Relaxed surfaces of ZrSn2 (P6222)

Miller indices refer to the conventional cell with roughly a = 5.5 Å, c = 7.7 Å. A slab's termination, or an adsorbate's site, needn't be the most stable one. Unless it was free, the lattice is the bulk crystal's, which may come from another functional.

A (11-21) slab (18 Sn and 9 Zr atoms), relaxed in r2SCAN:
27
Lattice="9.4779 0 0 4.6091 8.2817 0 0 0 21.0961" pbc="T T F"
Sn 7.355 5.445 7.532
Sn 5.778 8.118 7.67
Sn 6.979 0.533 7.888
Zr 9.104 2.656 7.871
Sn 4.02 5.747 7.936
Sn 2.656 2.425 8.139
Zr 5.567 3.166 8.074
Sn 10.39 5.256 8.319
Zr 8.783 7.935 8.393
Sn 9.045 0.659 10.176
Sn 7.442 3.54 10.28
Zr 5.897 6.228 10.366
Sn 5.476 1.236 10.548
Sn 3.811 4.068 10.548
Zr 11.687 6.793 10.548
Zr 10.386 3.295 10.731
Sn 2.506 0.638 10.816
Sn 8.853 6.118 10.92
Zr 7.491 1.603 12.703
Sn 4.182 7.178 12.777
Zr 3.745 2.094 13.022
Sn 5.808 4.279 12.957
Sn 11.72 4.701 13.16
Zr 7.079 7.038 13.226
Sn 9.968 7.862 13.208
Sn 8.793 4.319 13.426
Sn 10.361 1.64 13.564

A (11-21) slab with N added as an adsorbate (1 N, 18 Sn and 9 Zr atoms), relaxed in r2SCAN with the first 15 atoms held:
28
Lattice="9.4779 0 0 4.6091 8.2817 0 0 0 21.0961" pbc="T T F"
Sn 7.355 5.445 6.282
Sn 5.778 8.118 6.42
Sn 6.979 0.533 6.638
Zr 9.104 2.656 6.621
Sn 4.02 5.747 6.686
Zr 5.567 3.166 6.824
Sn 2.656 2.425 6.889
Sn 10.39 5.256 7.069
Zr 8.783 7.935 7.143
Sn 9.045 0.659 8.926
Sn 7.442 3.54 9.03
Zr 5.897 6.228 9.116
Sn 5.476 1.236 9.298
Sn 3.811 4.068 9.298
Zr 11.687 6.793 9.298
Sn 2.536 0.621 9.573
Zr 10.369 3.294 9.567
Sn 8.844 6.105 9.653
Zr 7.489 1.655 11.447
Sn 4.229 7.177 11.526
Sn 5.85 4.271 11.736
Zr 3.683 1.973 11.913
Sn 10.127 7.799 11.881
Sn 11.813 4.728 11.979
Zr 7.17 7.212 12.148
Sn 8.838 4.555 12.276
Sn 10.145 1.787 12.499
N 2.488 0.784 13.011

A (11-21) slab with N added as an adsorbate (1 N, 18 Sn and 9 Zr atoms), relaxed in r2SCAN with the first 15 atoms held:
28
Lattice="9.4779 0 0 4.6091 8.2817 0 0 0 21.0961" pbc="T T F"
Sn 7.355 5.445 6.282
Sn 5.778 8.118 6.42
Sn 6.979 0.533 6.638
Zr 9.104 2.656 6.621
Sn 4.02 5.747 6.686
Zr 5.567 3.166 6.824
Sn 2.656 2.425 6.889
Sn 10.39 5.256 7.069
Zr 8.783 7.935 7.143
Sn 9.045 0.659 8.926
Sn 7.442 3.54 9.03
Zr 5.897 6.228 9.116
Sn 5.476 1.236 9.298
Sn 3.811 4.068 9.298
Zr 11.687 6.793 9.298
Zr 10.372 3.322 9.498
Sn 2.515 0.686 9.599
Sn 8.869 6.153 9.708
Zr 7.482 1.632 11.447
Sn 4.257 7.277 11.508
Sn 5.802 4.251 11.683
Zr 3.764 1.943 11.976
Sn 11.75 4.75 11.975
Zr 7.214 7.117 12.063
Sn 8.767 4.363 12.225
Sn 10.39 7.647 12.262
Sn 10.278 1.798 12.383
N 3.813 0.182 12.895
